Relaxed structures: TaV3Ga2C2

In TaV3Ga2C2, every Ga atom was replaced by Si, Zn or Ge. Each began in the structure of TaV3Ga2C2, and the atoms and the lattice relaxed within its symmetry.

TaV3Ga2C2 (P3m1), relaxed in LDA (Quantum ESPRESSO):
{"group": "P3m1", "cell": {"a": 2.941, "c": 12.75}, "sites": [["C", "1c", "2/3", "1/3", 0.4156], ["C", "1c", "2/3", "1/3", 0.8991], ["Ga", "1a", 0, 0, 0.6582], ["Ga", "1b", "1/3", "2/3", 0.1739], ["Ta", "1a", 0, 0, 0.0008], ["V", "1a", 0, 0, 0.3325], ["V", "1b", "1/3", "2/3", 0.4987], ["V", "1b", "1/3", "2/3", 0.8179]]}

TaV3Ga2C2 (P3m1), relaxed in OFR2 (VASP):
{"group": "P3m1", "cell": {"a": 2.972, "c": 12.891}, "sites": [["C", "1c", "2/3", "1/3", 0.4154], ["C", "1c", "2/3", "1/3", 0.8992], ["Ga", "1a", 0, 0, 0.6581], ["Ga", "1b", "1/3", "2/3", 0.1736], ["Ta", "1a", 0, 0, 0.0017], ["V", "1a", 0, 0, 0.332], ["V", "1b", "1/3", "2/3", 0.4989], ["V", "1b", "1/3", "2/3", 0.8178]]}

TaV3Ga2C2 (P3m1), relaxed in r2SCAN+SOC (our DFT code):
{"group": "P3m1", "cell": {"a": 2.976, "c": 12.959}, "sites": [["C", "1c", "2/3", "1/3", 0.4152], ["C", "1c", "2/3", "1/3", 0.8996], ["Ga", "1a", 0, 0, 0.6583], ["Ga", "1b", "1/3", "2/3", 0.1733], ["Ta", "1a", 0, 0, 0.001], ["V", "1a", 0, 0, 0.3324], ["V", "1b", "1/3", "2/3", 0.4981], ["V", "1b", "1/3", "2/3", 0.8187]]}

TaV3Ga2C2 (P3m1), relaxed in HISS (our DFT code):
{"group": "P3m1", "cell": {"a": 2.97, "c": 12.713}, "sites": [["C", "1c", "2/3", "1/3", 0.4157], ["C", "1c", "2/3", "1/3", 0.898], ["Ga", "1a", 0, 0, 0.6573], ["Ga", "1b", "1/3", "2/3", 0.1752], ["Ta", "1a", 0, 0, 0.001], ["V", "1a", 0, 0, 0.336], ["V", "1b", "1/3", "2/3", 0.4954], ["V", "1b", "1/3", "2/3", 0.8181]]}

TaV3Si2C2 (P3m1), relaxed in PBEsol (our DFT code):
{"group": "P3m1", "cell": {"a": 2.992, "c": 12.052}, "sites": [["C", "1c", "2/3", "1/3", 0.4159], ["C", "1c", "2/3", "1/3", 0.8991], ["Si", "1a", 0, 0, 0.658], ["Si", "1b", "1/3", "2/3", 0.175], ["Ta", "1a", 0, 0, 0.0057], ["V", "1a", 0, 0, 0.3265], ["V", "1b", "1/3", "2/3", 0.5052], ["V", "1b", "1/3", "2/3", 0.8113]]}

TaV3Si2C2 (P3m1), relaxed in r2SCAN+SOC (our DFT code):
{"group": "P3m1", "cell": {"a": 3.024, "c": 11.972}, "sites": [["C", "1c", "2/3", "1/3", 0.4157], ["C", "1c", "2/3", "1/3", 0.8997], ["Si", "1a", 0, 0, 0.6581], ["Si", "1b", "1/3", "2/3", 0.1748], ["Ta", "1a", 0, 0, 0.0066], ["V", "1a", 0, 0, 0.325], ["V", "1b", "1/3", "2/3", 0.5063], ["V", "1b", "1/3", "2/3", 0.8105]]}

TaV3Si2C2 (P3m1), relaxed in HSE06 (our DFT code):
{"group": "P3m1", "cell": {"a": 3.018, "c": 11.815}, "sites": [["C", "1c", "2/3", "1/3", 0.4162], ["C", "1c", "2/3", "1/3", 0.8982], ["Si", "1a", 0, 0, 0.6579], ["Si", "1b", "1/3", "2/3", 0.1762], ["Ta", "1a", 0, 0, 0.0061], ["V", "1a", 0, 0, 0.3254], ["V", "1b", "1/3", "2/3", 0.507], ["V", "1b", "1/3", "2/3", 0.8098]]}

TaV3Si2C2 (P3m1), relaxed in HISS (our DFT code):
{"group": "P3m1", "cell": {"a": 3.007, "c": 11.735}, "sites": [["C", "1c", "2/3", "1/3", 0.4165], ["C", "1c", "2/3", "1/3", 0.8977], ["Si", "1a", 0, 0, 0.658], ["Si", "1b", "1/3", "2/3", 0.1766], ["Ta", "1a", 0, 0, 0.006], ["V", "1a", 0, 0, 0.3251], ["V", "1b", "1/3", "2/3", 0.5074], ["V", "1b", "1/3", "2/3", 0.8094]]}

TaV3Zn2C2 (P3m1), relaxed in r2SCAN (our DFT code):
{"group": "P3m1", "cell": {"a": 2.965, "c": 13.125}, "sites": [["C", "1c", "2/3", "1/3", 0.4151], ["C", "1c", "2/3", "1/3", 0.8994], ["Ta", "1a", 0, 0, 0.9997], ["V", "1a", 0, 0, 0.3346], ["V", "1b", "1/3", "2/3", 0.4962], ["V", "1b", "1/3", "2/3", 0.8211], ["Zn", "1a", 0, 0, 0.6581], ["Zn", "1b", "1/3", "2/3", 0.1726]]}

TaV3Zn2C2 (P3m1), relaxed in PBEsol (our DFT code):
{"group": "P3m1", "cell": {"a": 2.952, "c": 13.026}, "sites": [["C", "1c", "2/3", "1/3", 0.4152], ["C", "1c", "2/3", "1/3", 0.8996], ["Ta", "1a", 0, 0, 0.9994], ["V", "1a", 0, 0, 0.3346], ["V", "1b", "1/3", "2/3", 0.4963], ["V", "1b", "1/3", "2/3", 0.8209], ["Zn", "1a", 0, 0, 0.6581], ["Zn", "1b", "1/3", "2/3", 0.1726]]}

TaV3Zn2C2 (P3m1), relaxed in r2SCAN+SOC (our DFT code):
{"group": "P3m1", "cell": {"a": 2.963, "c": 13.135}, "sites": [["C", "1c", "2/3", "1/3", 0.4151], ["C", "1c", "2/3", "1/3", 0.8994], ["Ta", "1a", 0, 0, 0.9997], ["V", "1a", 0, 0, 0.3345], ["V", "1b", "1/3", "2/3", 0.4963], ["V", "1b", "1/3", "2/3", 0.8212], ["Zn", "1a", 0, 0, 0.6582], ["Zn", "1b", "1/3", "2/3", 0.1725]]}

TaV3Zn2C2 (P3m1), relaxed in HSE06 (our DFT code):
{"group": "P3m1", "cell": {"a": 2.961, "c": 13.148}, "sites": [["C", "1c", "2/3", "1/3", 0.4152], ["C", "1c", "2/3", "1/3", 0.8984], ["Ta", "1a", 0, 0, 0.9988], ["V", "1a", 0, 0, 0.3381], ["V", "1b", "1/3", "2/3", 0.493], ["V", "1b", "1/3", "2/3", 0.8219], ["Zn", "1a", 0, 0, 0.6573], ["Zn", "1b", "1/3", "2/3", 0.174]]}

TaV3Zn2C2 (P3m1), relaxed in HISS (our DFT code):
{"group": "P3m1", "cell": {"a": 2.945, "c": 13.11}, "sites": [["C", "1c", "2/3", "1/3", 0.4152], ["C", "1c", "2/3", "1/3", 0.8975], ["Ta", "1a", 0, 0, 0.9991], ["V", "1a", 0, 0, 0.3387], ["V", "1b", "1/3", "2/3", 0.4928], ["V", "1b", "1/3", "2/3", 0.8217], ["Zn", "1a", 0, 0, 0.6575], ["Zn", "1b", "1/3", "2/3", 0.1743]]}

TaV3Ge2C2 (P3m1), relaxed in PBEsol (our DFT code):
{"group": "P3m1", "cell": {"a": 3.034, "c": 12.208}, "sites": [["C", "1c", "2/3", "1/3", 0.4157], ["C", "1c", "2/3", "1/3", 0.899], ["Ge", "1a", 0, 0, 0.6583], ["Ge", "1b", "1/3", "2/3", 0.1746], ["Ta", "1a", 0, 0, 0.0018], ["V", "1a", 0, 0, 0.3306], ["V", "1b", "1/3", "2/3", 0.5008], ["V", "1b", "1/3", "2/3", 0.8158]]}

TaV3Ge2C2 (P3m1), relaxed in LDA (Quantum ESPRESSO):
{"group": "P3m1", "cell": {"a": 3.015, "c": 12.078}, "sites": [["C", "1c", "2/3", "1/3", 0.4158], ["C", "1c", "2/3", "1/3", 0.8986], ["Ge", "1a", 0, 0, 0.6583], ["Ge", "1b", "1/3", "2/3", 0.1749], ["Ta", "1a", 0, 0, 0.0021], ["V", "1a", 0, 0, 0.3304], ["V", "1b", "1/3", "2/3", 0.5014], ["V", "1b", "1/3", "2/3", 0.8151]]}

TaV3Ge2C2 (P3m1), relaxed in OFR2 (VASP):
{"group": "P3m1", "cell": {"a": 3.066, "c": 12.084}, "sites": [["C", "1c", "2/3", "1/3", 0.4157], ["C", "1c", "2/3", "1/3", 0.899], ["Ge", "1a", 0, 0, 0.6585], ["Ge", "1b", "1/3", "2/3", 0.1745], ["Ta", "1a", 0, 0, 0.0027], ["V", "1a", 0, 0, 0.3296], ["V", "1b", "1/3", "2/3", 0.5019], ["V", "1b", "1/3", "2/3", 0.8148]]}

TaV3Ge2C2 (P3m1), relaxed in r2SCAN+SOC (our DFT code):
{"group": "P3m1", "cell": {"a": 3.069, "c": 12.134}, "sites": [["C", "1c", "2/3", "1/3", 0.4155], ["C", "1c", "2/3", "1/3", 0.8996], ["Ge", "1a", 0, 0, 0.6584], ["Ge", "1b", "1/3", "2/3", 0.1743], ["Ta", "1a", 0, 0, 0.0023], ["V", "1a", 0, 0, 0.3299], ["V", "1b", "1/3", "2/3", 0.5012], ["V", "1b", "1/3", "2/3", 0.8156]]}

TaV3Ge2C2 (P3m1), relaxed in HSE06 (our DFT code):
{"group": "P3m1", "cell": {"a": 3.061, "c": 12.001}, "sites": [["C", "1c", "2/3", "1/3", 0.4161], ["C", "1c", "2/3", "1/3", 0.8983], ["Ge", "1a", 0, 0, 0.6583], ["Ge", "1b", "1/3", "2/3", 0.1754], ["Ta", "1a", 0, 0, 0.0017], ["V", "1a", 0, 0, 0.331], ["V", "1b", "1/3", "2/3", 0.5014], ["V", "1b", "1/3", "2/3", 0.8146]]}

TaV3Ge2C2 (P3m1), relaxed in HISS (our DFT code):
{"group": "P3m1", "cell": {"a": 3.048, "c": 11.899}, "sites": [["C", "1c", "2/3", "1/3", 0.4163], ["C", "1c", "2/3", "1/3", 0.8979], ["Ge", "1a", 0, 0, 0.6583], ["Ge", "1b", "1/3", "2/3", 0.1759], ["Ta", "1a", 0, 0, 0.0019], ["V", "1a", 0, 0, 0.3299], ["V", "1b", "1/3", "2/3", 0.5027], ["V", "1b", "1/3", "2/3", 0.8137]]}

TaV3Si2C2 (P3m1), held on the lattice of TaV3Ga2C2, relaxed in r2SCAN (our DFT code):
{"group": "P3m1", "cell": {"a": 2.977, "c": 12.96}, "sites": [["C", "1c", "2/3", "1/3", 0.4154], ["C", "1c", "2/3", "1/3", 0.8998], ["Si", "1a", 0, 0, 0.6579], ["Si", "1b", "1/3", "2/3", 0.174], ["Ta", "1a", 0, 0, 0.0048], ["V", "1a", 0, 0, 0.3279], ["V", "1b", "1/3", "2/3", 0.5027], ["V", "1b", "1/3", "2/3", 0.8141]]}

TaV3Si2C2 (P3m1), held on the lattice of TaV3Ga2C2, relaxed in PBEsol (our DFT code):
{"group": "P3m1", "cell": {"a": 2.962, "c": 12.893}, "sites": [["C", "1c", "2/3", "1/3", 0.4155], ["C", "1c", "2/3", "1/3", 0.8998], ["Si", "1a", 0, 0, 0.658], ["Si", "1b", "1/3", "2/3", 0.1741], ["Ta", "1a", 0, 0, 0.0042], ["V", "1a", 0, 0, 0.3286], ["V", "1b", "1/3", "2/3", 0.5023], ["V", "1b", "1/3", "2/3", 0.8143]]}

TaV3Si2C2 (P3m1), held on the lattice of TaV3Ga2C2, relaxed in r2SCAN+SOC (our DFT code):
{"group": "P3m1", "cell": {"a": 2.976, "c": 12.959}, "sites": [["C", "1c", "2/3", "1/3", 0.4153], ["C", "1c", "2/3", "1/3", 0.9], ["Si", "1a", 0, 0, 0.6579], ["Si", "1b", "1/3", "2/3", 0.174], ["Ta", "1a", 0, 0, 0.0048], ["V", "1a", 0, 0, 0.3278], ["V", "1b", "1/3", "2/3", 0.5027], ["V", "1b", "1/3", "2/3", 0.8142]]}

TaV3Si2C2 (P3m1), held on the lattice of TaV3Ga2C2, relaxed in HSE06 (our DFT code):
{"group": "P3m1", "cell": {"a": 2.962, "c": 12.925}, "sites": [["C", "1c", "2/3", "1/3", 0.4161], ["C", "1c", "2/3", "1/3", 0.8983], ["Si", "1a", 0, 0, 0.6574], ["Si", "1b", "1/3", "2/3", 0.1757], ["Ta", "1a", 0, 0, 0.0039], ["V", "1a", 0, 0, 0.3291], ["V", "1b", "1/3", "2/3", 0.503], ["V", "1b", "1/3", "2/3", 0.8132]]}

TaV3Si2C2 (P3m1), held on the lattice of TaV3Ga2C2, relaxed in HISS (our DFT code):
{"group": "P3m1", "cell": {"a": 2.97, "c": 12.712}, "sites": [["C", "1c", "2/3", "1/3", 0.4163], ["C", "1c", "2/3", "1/3", 0.8978], ["Si", "1a", 0, 0, 0.6566], ["Si", "1b", "1/3", "2/3", 0.177], ["Ta", "1a", 0, 0, 0.0042], ["V", "1a", 0, 0, 0.3274], ["V", "1b", "1/3", "2/3", 0.5052], ["V", "1b", "1/3", "2/3", 0.8122]]}
